Relaxed structures from a DFT study of a free-standing (101) film of 6 cation layers cut from tetragonal (P42/nmc) ZrO2; indexed on a 3.6 × 3.6 × 5.2 Å cell, 1×2 cell, bare, doped with 2 Y for Zr and 1 O vacancy per 91 Å² cell

They can include metastable forms, forms that only their symmetry keeps from distorting, and reference structures, such as a clean host or a free molecule. Many lattices were held, and may come from another functional. Learned potentials proposed many of the starting structures, and made any amorphous part.

A film (95 O, 2 Y and 46 Zr atoms), relaxed in r2SCAN+rVV10:
143
Lattice="7.1895 0 0 7.1895 12.6494 0 0 0 31" pbc="T T F"
O 6.878 0.14 7.014
O 3.891 6.45 7.001
O 3.385 0.196 7.076
O 7.345 6.537 7.091
O 5.522 3.696 7.318
O 9.088 3.688 7.323
O 8.846 10.003 7.332
O 12.419 10.026 7.316
Zr 3.729 4.656 7.934
Zr 7.307 4.66 7.92
Zr 7.016 10.987 7.938
Zr 10.634 10.985 7.92
Zr 5.554 1.405 8.027
Zr 1.988 1.458 8.05
Zr 5.201 7.713 8.023
Zr 8.751 7.799 8.059
O 7.289 2.225 8.613
O 3.711 2.305 8.606
O 10.655 8.538 8.613
O 7.028 8.635 8.624
O 9.115 5.89 8.835
O 8.826 12.212 8.841
O 5.479 5.853 8.891
O 12.453 12.182 8.883
O 3.656 4.446 10.028
O 7.305 4.421 9.977
O 10.633 10.743 9.98
O 7.093 10.773 10.029
O 1.895 1.677 10.279
O 5.461 1.672 10.293
O 5.286 7.981 10.312
O 8.853 8.002 10.282
Zr 7.271 2.549 10.881
Zr 3.682 2.566 10.886
Zr 5.327 5.71 10.942
Zr 8.939 5.686 10.887
Zr 7.061 8.895 10.893
Zr 10.671 8.875 10.88
Zr 8.997 12.012 10.899
Zr 12.608 12.031 10.936
O 3.606 0.212 11.514
O 7.212 0.263 11.482
O 7.148 6.53 11.523
O 10.716 6.576 11.505
O 5.458 3.81 11.772
O 9.017 3.806 11.785
O 8.915 10.124 11.788
O 12.484 10.138 11.769
O 3.654 2.368 12.952
O 7.225 2.371 12.979
O 7.078 8.689 12.961
O 10.733 8.698 12.978
O 5.332 5.943 13.271
O 8.955 5.928 13.296
O 8.977 12.279 13.259
O 12.608 12.269 13.26
Zr 3.602 0.48 13.849
Zr 7.196 0.494 13.853
Zr 5.368 3.623 13.855
Zr 8.955 3.663 13.859
Zr 7.149 6.812 13.852
Zr 10.737 6.829 13.852
Zr 8.981 9.99 13.861
Zr 12.562 9.957 13.871
O 7.155 4.501 14.448
O 10.763 10.865 14.405
O 3.583 4.464 14.505
O 7.178 10.804 14.48
O 5.39 1.745 14.74
O 1.854 1.772 14.724
O 8.913 8.114 14.723
O 5.347 8.072 14.761
O 7.237 0.333 15.899
O 7.194 6.615 15.93
O 10.69 6.646 15.903
O 3.591 0.324 15.957
O 5.401 3.846 16.23
O 8.936 3.874 16.226
O 9.01 10.239 16.247
O 12.519 10.263 16.174
Zr 1.789 1.625 16.774
Zr 5.375 1.608 16.819
Zr 3.59 4.754 16.8
Zr 7.155 4.76 16.815
Zr 5.364 7.883 16.827
Zr 8.956 7.935 16.804
Zr 7.146 11.063 16.805
Zr 10.777 11.101 16.839
O 7.139 8.818 17.247
O 3.576 2.497 17.395
O 7.192 2.42 17.491
O 10.778 8.754 17.47
O 5.315 5.988 17.605
O 8.998 6.001 17.663
O 8.928 12.389 17.72
O 12.669 12.375 17.667
O 7.198 4.619 18.933
O 7.032 10.782 18.905
O 10.838 11.057 18.898
O 3.534 4.617 18.972
O 8.803 8.078 19.137
O 5.317 1.849 19.153
O 1.87 1.916 19.276
O 5.514 8.044 19.28
Zr 8.942 5.842 19.691
Zr 12.648 12.127 19.738
Zr 9.059 12.32 19.734
Zr 7.147 2.638 19.781
Y 10.729 9.022 19.848
Zr 3.612 2.755 19.861
Y 5.374 5.831 19.855
Zr 7.175 9.008 19.915
O 7.218 0.443 20.042
O 3.672 0.413 20.507
O 8.942 10.429 20.63
O 10.525 6.757 20.741
O 5.401 3.756 20.799
O 7.361 6.679 20.809
O 12.552 10.203 20.824
O 8.95 4.17 20.883
O 7.368 2.342 21.829
O 3.436 2.514 21.982
O 12.8 12.426 22.006
O 7.37 8.998 22.079
O 5.285 5.934 22.235
O 8.982 12.515 22.177
O 10.486 8.999 22.255
Zr 3.869 0.577 22.615
Zr 8.986 10.469 22.627
Zr 5.215 3.811 22.793
Zr 7.038 6.938 22.794
Zr 10.789 7.019 22.775
Zr 12.655 10.159 22.814
Zr 8.869 3.617 22.888
Zr 7.249 0.776 23.082
O 3.441 4.681 23.428
O 7.134 4.659 23.355
O 10.905 11.249 23.438
O 8.913 6.933 23.481
O 5.395 8.143 23.545
O 5.376 1.789 23.624
O 7.2 11.148 23.597
O 1.456 1.912 23.999

A film (95 O, 2 Y and 46 Zr atoms), relaxed in r2SCAN+rVV10:
143
Lattice="7.1895 0 0 7.1895 12.6494 0 0 0 30.6" pbc="T T F"
O 3.329 0.192 6.988
O 6.999 0.238 7.037
O 7.467 6.53 6.986
O 3.82 6.56 7.016
O 5.532 3.733 7.291
O 9.137 3.745 7.279
O 8.862 10.066 7.282
O 12.466 10.065 7.285
Zr 3.744 4.713 7.88
Zr 7.352 4.712 7.888
Zr 7.064 11.029 7.892
Zr 10.651 11.028 7.897
Zr 1.993 1.452 7.994
Zr 5.612 1.5 8.016
Zr 5.202 7.822 8.002
Zr 8.81 7.795 7.988
O 3.724 2.283 8.573
O 7.338 2.335 8.584
O 7.079 8.625 8.562
O 10.667 8.655 8.577
O 5.535 5.935 8.808
O 9.116 5.917 8.828
O 8.884 12.232 8.843
O 12.46 12.252 8.816
O 3.726 4.476 9.947
O 7.288 4.496 9.969
O 7.087 10.798 9.959
O 10.707 10.81 9.98
O 5.513 1.722 10.249
O 8.897 8.049 10.247
O 5.305 8.053 10.242
O 1.906 1.707 10.263
Zr 3.706 2.608 10.835
Zr 7.312 2.62 10.842
Zr 7.101 8.924 10.847
Zr 5.37 5.745 10.864
Zr 8.957 5.753 10.881
Zr 10.692 8.925 10.85
Zr 9.042 12.071 10.895
Zr 12.625 12.06 10.868
O 10.761 6.616 11.433
O 3.651 0.284 11.48
O 7.23 0.266 11.475
O 7.163 6.616 11.469
O 5.463 3.854 11.737
O 9.065 3.864 11.723
O 8.937 10.175 11.743
O 12.53 10.177 11.749
O 3.642 2.427 12.918
O 7.287 2.419 12.921
O 7.147 8.743 12.926
O 10.733 8.735 12.937
O 5.364 6.008 13.207
O 8.983 5.996 13.211
O 9.03 12.309 13.238
O 12.622 12.301 13.255
Zr 3.636 0.56 13.803
Zr 7.23 0.551 13.795
Zr 5.393 3.718 13.814
Zr 8.99 3.691 13.823
Zr 7.177 6.849 13.819
Zr 10.768 6.852 13.813
Zr 9.004 9.989 13.822
Zr 12.607 10.018 13.824
O 7.188 4.587 14.349
O 3.606 4.549 14.425
O 10.795 10.844 14.438
O 7.216 10.851 14.451
O 1.857 1.806 14.707
O 5.437 1.846 14.673
O 5.393 8.128 14.697
O 8.929 8.109 14.7
O 3.689 0.352 15.872
O 7.194 0.379 15.853
O 7.156 6.682 15.924
O 10.775 6.708 15.867
O 8.95 3.997 16.12
O 5.437 3.984 16.193
O 9.016 10.195 16.192
O 12.598 10.223 16.199
Zr 10.789 11.132 16.733
Zr 7.227 11.151 16.738
Zr 1.816 1.616 16.781
Zr 5.4 1.667 16.754
Zr 3.58 4.787 16.793
Zr 7.213 4.808 16.799
Zr 9.009 7.948 16.778
Zr 5.401 7.986 16.751
O 3.587 2.574 17.183
O 7.226 2.492 17.404
O 7.201 8.801 17.423
O 10.8 8.797 17.443
O 9.001 12.359 17.528
O 12.657 12.381 17.584
O 5.282 6.114 17.699
O 9.063 6.072 17.655
O 3.49 4.556 18.901
O 7.23 4.773 18.864
O 7.179 10.989 18.874
O 10.869 10.992 18.853
O 5.247 1.791 19.055
O 8.993 8.134 19.15
O 1.969 1.778 19.185
O 5.423 8.24 19.258
Zr 12.598 12.216 19.618
Zr 8.987 5.844 19.735
Zr 5.434 5.977 19.72
Zr 7.244 9.1 19.726
Zr 10.772 9.08 19.731
Y 7.174 2.715 19.801
Y 9.025 12.22 19.781
Zr 3.631 2.725 19.887
O 10.785 6.75 20.382
O 7.203 6.779 20.45
O 5.381 4.064 20.574
O 9.051 10.159 20.634
O 3.832 0.384 20.724
O 6.996 0.462 20.666
O 8.985 3.904 20.764
O 12.606 10.514 20.784
O 7.185 8.929 21.803
O 10.895 8.862 21.819
O 3.817 2.645 22.006
O 8.995 6.067 22.018
O 5.379 6.104 22.062
O 8.98 12.272 22.137
O 6.978 2.689 22.183
Zr 5.391 4.102 22.594
Zr 10.702 6.996 22.605
Zr 3.515 0.63 22.737
Zr 7.291 0.681 22.727
Zr 7.219 7.06 22.658
Zr 8.998 10.122 22.657
Zr 8.941 3.871 22.772
Zr 12.621 9.976 22.79
O 7.151 11.036 23.331
O 10.861 11.034 23.3
O 5.404 0.66 23.41
O 3.56 4.823 23.438
O 7.219 4.911 23.448
O 1.837 1.806 23.501
O 9.009 8.145 23.5
O 5.523 8.122 23.614

A film (95 O, 2 Y and 46 Zr atoms), relaxed in r2SCAN+rVV10:
143
Lattice="7.1895 0 0 7.1895 12.6494 0 0 0 30.9" pbc="T T F"
O 3.224 0.16 6.976
O 7.514 6.505 6.977
O 10.901 6.615 7.128
O 7.071 0.305 7.154
O 5.48 3.723 7.33
O 9.13 3.768 7.302
O 8.817 10.09 7.306
O 12.483 10.058 7.323
Zr 3.703 4.709 7.905
Zr 7.335 4.727 7.943
Zr 7.061 11.035 7.912
Zr 10.624 11.047 7.948
Zr 1.929 1.406 8.026
Zr 8.828 7.748 8.013
Zr 5.602 1.557 8.088
Zr 5.172 7.87 8.062
O 3.677 2.23 8.638
O 7.329 2.43 8.618
O 7.085 8.568 8.641
O 10.633 8.75 8.58
O 5.556 5.949 8.808
O 12.392 12.276 8.817
O 9.044 5.889 8.898
O 8.919 12.205 8.92
O 3.738 4.468 9.941
O 7.023 10.802 9.947
O 7.231 4.525 10.074
O 10.73 10.836 10.085
O 1.842 1.691 10.323
O 5.526 1.719 10.273
O 5.238 8.049 10.252
O 8.925 8.024 10.294
Zr 3.672 2.601 10.879
Zr 7.289 2.638 10.892
Zr 5.368 5.716 10.876
Zr 7.091 8.916 10.875
Zr 10.668 8.946 10.865
Zr 12.597 12.041 10.885
Zr 8.905 5.769 10.957
Zr 9.038 12.091 10.974
O 3.646 0.35 11.472
O 10.754 6.539 11.549
O 7.119 6.706 11.452
O 7.201 0.229 11.573
O 9.099 3.851 11.749
O 5.384 3.834 11.776
O 12.605 10.146 11.794
O 8.825 10.166 11.759
O 7.253 2.462 12.943
O 10.691 8.763 12.885
O 3.631 2.42 13.02
O 7.149 8.731 13.057
O 5.43 5.965 13.234
O 8.869 5.987 13.209
O 9.074 12.266 13.257
O 12.541 12.252 13.282
Zr 7.204 0.519 13.817
Zr 10.753 6.828 13.766
Zr 3.623 0.551 13.853
Zr 5.371 3.702 13.869
Zr 8.973 3.674 13.868
Zr 7.141 6.864 13.897
Zr 8.968 9.955 13.851
Zr 12.601 9.987 13.866
O 3.569 4.646 14.311
O 7.197 10.943 14.409
O 7.182 4.591 14.518
O 10.774 10.726 14.568
O 1.739 1.755 14.693
O 5.526 1.765 14.685
O 9.09 8.037 14.675
O 5.19 8.055 14.665
O 7.234 0.377 15.936
O 3.624 0.463 15.887
O 10.743 6.638 15.986
O 7.143 7.022 16.06
O 5.231 3.788 16.161
O 9.114 3.774 16.166
O 5.655 9.943 16.331
O 8.71 9.934 16.349
Zr 1.82 1.608 16.777
Zr 5.404 1.603 16.77
Zr 5.233 7.835 16.772
Zr 9.073 7.807 16.752
Y 10.801 11.046 16.837
Zr 7.194 11.194 16.82
Zr 3.569 4.708 16.912
Y 7.167 4.751 16.854
O 7.204 2.454 17.475
O 10.735 8.773 17.45
O 3.62 2.354 17.585
O 5.301 5.966 17.721
O 8.981 5.952 17.73
O 9.009 12.338 17.718
O 12.629 12.351 17.687
O 8.746 8.25 18.929
O 5.549 8.364 18.901
O 7.167 10.809 18.863
O 3.537 4.5 18.97
O 7.116 4.608 19.091
O 10.89 10.913 19.066
O 5.473 1.706 19.294
O 1.795 1.774 19.31
Zr 10.71 8.951 19.675
Zr 3.65 2.587 19.795
Zr 7.216 2.69 19.823
Zr 5.273 5.717 19.803
Zr 8.89 5.83 19.845
Zr 9.11 12.122 19.793
Zr 12.661 12.113 19.789
O 10.717 6.834 19.947
Zr 7.172 9.043 19.99
O 7.028 6.783 20.45
O 7.306 0.223 20.492
O 3.675 0.38 20.461
O 5.267 3.85 20.712
O 8.997 10.203 20.66
O 8.91 3.993 20.777
O 12.725 10.219 20.824
O 10.755 8.762 21.766
O 7.097 2.449 21.879
O 3.453 2.49 21.889
O 5.122 6.061 21.974
O 8.956 6.352 22.032
O 7.377 8.8 22.055
O 12.682 12.426 22.139
O 9.147 12.293 22.152
Zr 7.397 0.525 22.649
Zr 6.904 6.81 22.588
Zr 3.766 0.605 22.71
Zr 8.875 3.628 22.805
Zr 5.172 3.682 22.787
Zr 9.156 10.048 22.781
Zr 12.744 10.054 22.846
Zr 10.634 7.107 22.941
O 7.06 4.742 23.296
O 7.294 11.02 23.449
O 10.961 10.954 23.433
O 3.425 4.639 23.468
O 5.44 8.064 23.587
O 1.622 1.783 23.653
O 5.11 1.894 23.706
O 9.438 8.363 23.924

A film (95 O, 2 Y and 46 Zr atoms), relaxed in r2SCAN+rVV10:
143
Lattice="7.1895 0 0 7.1895 12.6494 0 0 0 30.9" pbc="T T F"
O 6.906 0.227 6.98
O 3.931 6.492 6.988
O 3.432 0.294 7.058
O 7.327 6.606 7.117
O 9.111 3.747 7.321
O 5.547 3.754 7.316
O 8.896 10.081 7.297
O 12.452 10.13 7.262
Zr 3.751 4.725 7.944
Zr 7.328 4.715 7.929
Zr 7.05 11.06 7.906
Zr 10.68 11.059 7.863
Zr 2.019 1.542 8.031
Zr 5.587 1.475 7.999
Zr 5.27 7.742 8.009
Zr 8.792 7.871 8.05
O 7.315 2.304 8.606
O 3.742 2.373 8.62
O 10.707 8.596 8.567
O 7.065 8.749 8.562
O 9.145 5.953 8.828
O 8.841 12.286 8.8
O 5.486 5.896 8.898
O 12.505 12.253 8.858
O 10.672 10.834 9.92
O 7.329 4.487 9.986
O 7.125 10.86 10.012
O 3.67 4.499 10.052
O 8.874 8.099 10.228
O 1.912 1.714 10.261
O 5.503 1.702 10.29
O 5.347 8.068 10.26
Zr 10.715 8.954 10.801
Zr 9.036 12.094 10.843
Zr 3.71 2.599 10.881
Zr 7.296 2.609 10.881
Zr 8.981 5.716 10.903
Zr 7.101 8.98 10.863
Zr 12.635 12.114 10.907
Zr 5.367 5.742 10.956
O 10.756 6.693 11.425
O 3.634 0.293 11.48
O 7.252 0.305 11.546
O 7.181 6.613 11.496
O 5.501 3.821 11.749
O 8.985 10.216 11.738
O 12.485 10.213 11.738
O 9.041 3.806 11.759
O 10.732 8.777 12.885
O 7.153 8.9 12.935
O 3.686 2.431 12.97
O 7.257 2.454 12.982
O 5.249 5.861 13.224
O 9.098 5.857 13.224
O 9.057 12.285 13.305
O 12.599 12.301 13.286
Zr 10.76 6.933 13.742
Zr 7.24 0.553 13.842
Zr 8.974 10.026 13.786
Zr 12.625 10.02 13.81
Zr 3.63 0.563 13.882
Zr 5.405 3.698 13.862
Zr 8.995 3.709 13.853
Y 7.174 6.864 13.854
O 7.205 10.941 14.487
O 3.607 4.377 14.647
O 7.205 4.59 14.555
O 10.8 10.751 14.554
O 1.828 1.805 14.726
O 5.492 1.801 14.736
O 5.285 8.105 14.662
O 9.034 8.103 14.661
O 3.641 0.438 15.915
O 7.267 0.419 15.943
O 10.757 6.682 15.909
O 7.16 6.904 16.237
O 8.954 3.842 16.305
O 5.456 3.867 16.303
O 5.669 9.937 16.415
O 8.734 9.935 16.449
Zr 9.086 7.829 16.728
Zr 1.836 1.619 16.806
Zr 5.448 1.611 16.798
Zr 3.599 4.711 16.85
Zr 7.212 4.79 16.846
Zr 5.253 7.85 16.753
Y 10.821 11.038 16.838
Zr 7.211 11.207 16.824
O 7.228 2.448 17.521
O 3.653 2.472 17.463
O 10.753 8.744 17.484
O 5.231 5.973 17.704
O 9.062 5.956 17.692
O 9.018 12.352 17.729
O 12.666 12.359 17.692
O 7.149 4.65 18.908
O 5.558 8.312 18.945
O 7.185 10.806 18.883
O 3.515 4.522 19.002
O 8.759 8.194 18.96
O 10.918 10.917 19.067
O 5.472 1.728 19.239
O 1.852 1.832 19.251
Zr 3.695 2.618 19.732
Zr 10.716 8.952 19.683
Zr 7.239 2.718 19.792
Zr 5.281 5.768 19.765
Zr 8.923 5.865 19.795
Zr 9.136 12.107 19.791
Zr 12.678 12.115 19.799
O 10.733 6.843 19.991
Zr 7.183 9.037 19.985
O 7.336 0.284 20.438
O 3.687 0.405 20.437
O 7.046 6.74 20.452
O 5.391 3.888 20.64
O 9.031 10.187 20.642
O 8.773 4.039 20.759
O 12.745 10.236 20.829
O 3.484 2.581 21.795
O 10.788 8.765 21.775
O 7.082 2.443 21.881
O 5.137 6.043 21.985
O 8.973 6.355 22.033
O 7.397 8.791 22.036
O 9.164 12.279 22.097
O 12.695 12.488 22.109
Zr 7.424 0.52 22.597
Zr 6.927 6.805 22.581
Zr 3.751 0.684 22.663
Zr 5.199 3.723 22.733
Zr 8.883 3.663 22.769
Zr 9.19 10.038 22.775
Zr 12.751 10.044 22.849
Zr 10.645 7.085 22.937
O 7.082 4.744 23.301
O 3.425 4.668 23.441
O 7.308 11.027 23.417
O 10.98 10.962 23.414
O 1.72 1.772 23.562
O 5.47 8.064 23.584
O 5.04 1.962 23.686
O 9.457 8.36 23.92

A film (95 O, 2 Y and 46 Zr atoms), relaxed in r2SCAN+rVV10:
143
Lattice="7.1895 0 0 7.1895 12.6494 0 0 0 31" pbc="T T F"
O 3.224 0.179 7.026
O 7.553 6.48 7.017
O 7.072 0.317 7.16
O 10.879 6.638 7.225
O 9.129 3.747 7.349
O 5.482 3.751 7.354
O 12.48 10.042 7.394
O 8.815 10.106 7.355
Zr 7.064 11.066 7.947
Zr 3.702 4.693 7.966
Zr 7.33 4.715 7.995
Zr 10.614 11.062 7.99
Zr 1.934 1.446 8.06
Zr 5.596 1.562 8.102
Zr 8.844 7.703 8.07
Zr 5.159 7.898 8.154
O 3.694 2.265 8.65
O 7.308 2.433 8.654
O 7.103 8.529 8.718
O 10.611 8.765 8.68
O 12.403 12.313 8.832
O 5.571 5.95 8.861
O 9.042 5.859 8.959
O 8.893 12.213 8.953
O 3.741 4.469 9.995
O 6.961 10.802 9.977
O 7.239 4.513 10.13
O 10.779 10.872 10.108
O 1.854 1.738 10.308
O 5.513 1.732 10.32
O 5.234 8.04 10.332
O 8.933 7.954 10.399
Zr 3.677 2.593 10.94
Zr 7.288 2.614 10.945
Zr 5.376 5.718 10.91
Zr 7.113 8.936 10.914
Zr 10.651 8.993 10.919
Zr 12.594 12.085 10.923
Zr 8.913 5.754 11.021
Zr 9.039 12.107 10.996
O 3.611 0.378 11.492
O 7.235 0.288 11.568
O 7.113 6.651 11.588
O 10.777 6.481 11.653
O 8.845 10.173 11.675
O 9.102 3.814 11.814
O 5.393 3.854 11.841
O 12.58 10.183 11.841
O 7.222 2.479 13.02
O 10.733 8.731 12.958
O 3.673 2.426 13.072
O 7.121 8.726 13.076
O 12.562 12.394 13.209
O 8.901 5.915 13.272
O 9.046 12.316 13.322
O 5.413 5.905 13.418
Zr 10.757 6.838 13.828
Zr 3.625 0.546 13.947
Zr 7.19 0.534 13.889
Zr 5.387 3.708 13.921
Zr 8.987 3.678 13.901
Zr 7.171 6.86 13.933
Y 8.953 9.993 13.933
Zr 12.59 9.983 13.876
O 3.56 4.551 14.55
O 7.037 11.026 14.576
O 7.226 4.567 14.653
O 10.927 10.851 14.652
O 1.786 1.813 14.779
O 5.506 1.78 14.803
O 9.023 7.901 14.756
O 5.236 8.083 14.752
O 7.294 0.431 16.03
O 3.596 0.476 15.993
O 10.779 6.652 16.053
O 7.113 6.863 16.158
O 5.378 3.891 16.274
O 9.005 3.824 16.355
O 8.732 9.923 16.426
O 5.704 9.862 16.586
Zr 5.246 7.826 16.837
Zr 9.073 7.795 16.785
Zr 1.831 1.611 16.861
Zr 5.437 1.598 16.853
Zr 3.59 4.708 16.932
Zr 7.194 4.734 16.895
Y 10.841 11.037 16.906
Zr 7.212 11.197 16.871
O 7.187 2.523 17.52
O 10.722 8.738 17.544
O 3.672 2.464 17.552
O 8.957 5.945 17.741
O 12.653 12.349 17.733
O 5.31 5.937 17.784
O 9.023 12.322 17.794
O 7.18 10.803 18.948
O 3.484 4.532 19.035
O 7.151 4.623 18.995
O 8.72 8.19 19.018
O 5.511 8.271 19.061
O 10.93 10.897 19.148
O 5.481 1.713 19.303
O 1.819 1.856 19.258
Zr 10.662 8.928 19.735
Zr 3.685 2.611 19.777
Zr 5.266 5.78 19.836
Zr 9.123 12.082 19.846
Zr 7.225 2.717 19.864
Zr 8.882 5.842 19.86
Zr 12.666 12.115 19.865
O 10.693 6.821 20.049
Zr 7.149 9.037 20.057
O 7.344 0.282 20.503
O 3.658 0.42 20.465
O 7.034 6.727 20.529
O 5.349 3.889 20.691
O 9.018 10.17 20.703
O 8.783 4.024 20.832
O 12.771 10.26 20.917
O 10.787 8.757 21.833
O 7.054 2.448 21.944
O 3.477 2.575 21.851
O 5.122 6.041 22.056
O 8.955 6.34 22.108
O 7.39 8.781 22.108
O 12.675 12.526 22.146
O 9.166 12.261 22.162
Zr 7.419 0.508 22.65
Zr 3.733 0.698 22.722
Zr 6.913 6.799 22.658
Zr 5.182 3.714 22.792
Zr 8.87 3.668 22.837
Zr 9.19 10.035 22.835
Zr 12.745 10.028 22.925
Zr 10.63 7.077 22.999
O 7.067 4.739 23.37
O 3.409 4.662 23.508
O 10.981 10.948 23.479
O 7.293 11.036 23.473
O 1.706 1.765 23.609
O 5.462 8.055 23.661
O 5.008 1.971 23.765
O 9.453 8.361 23.983
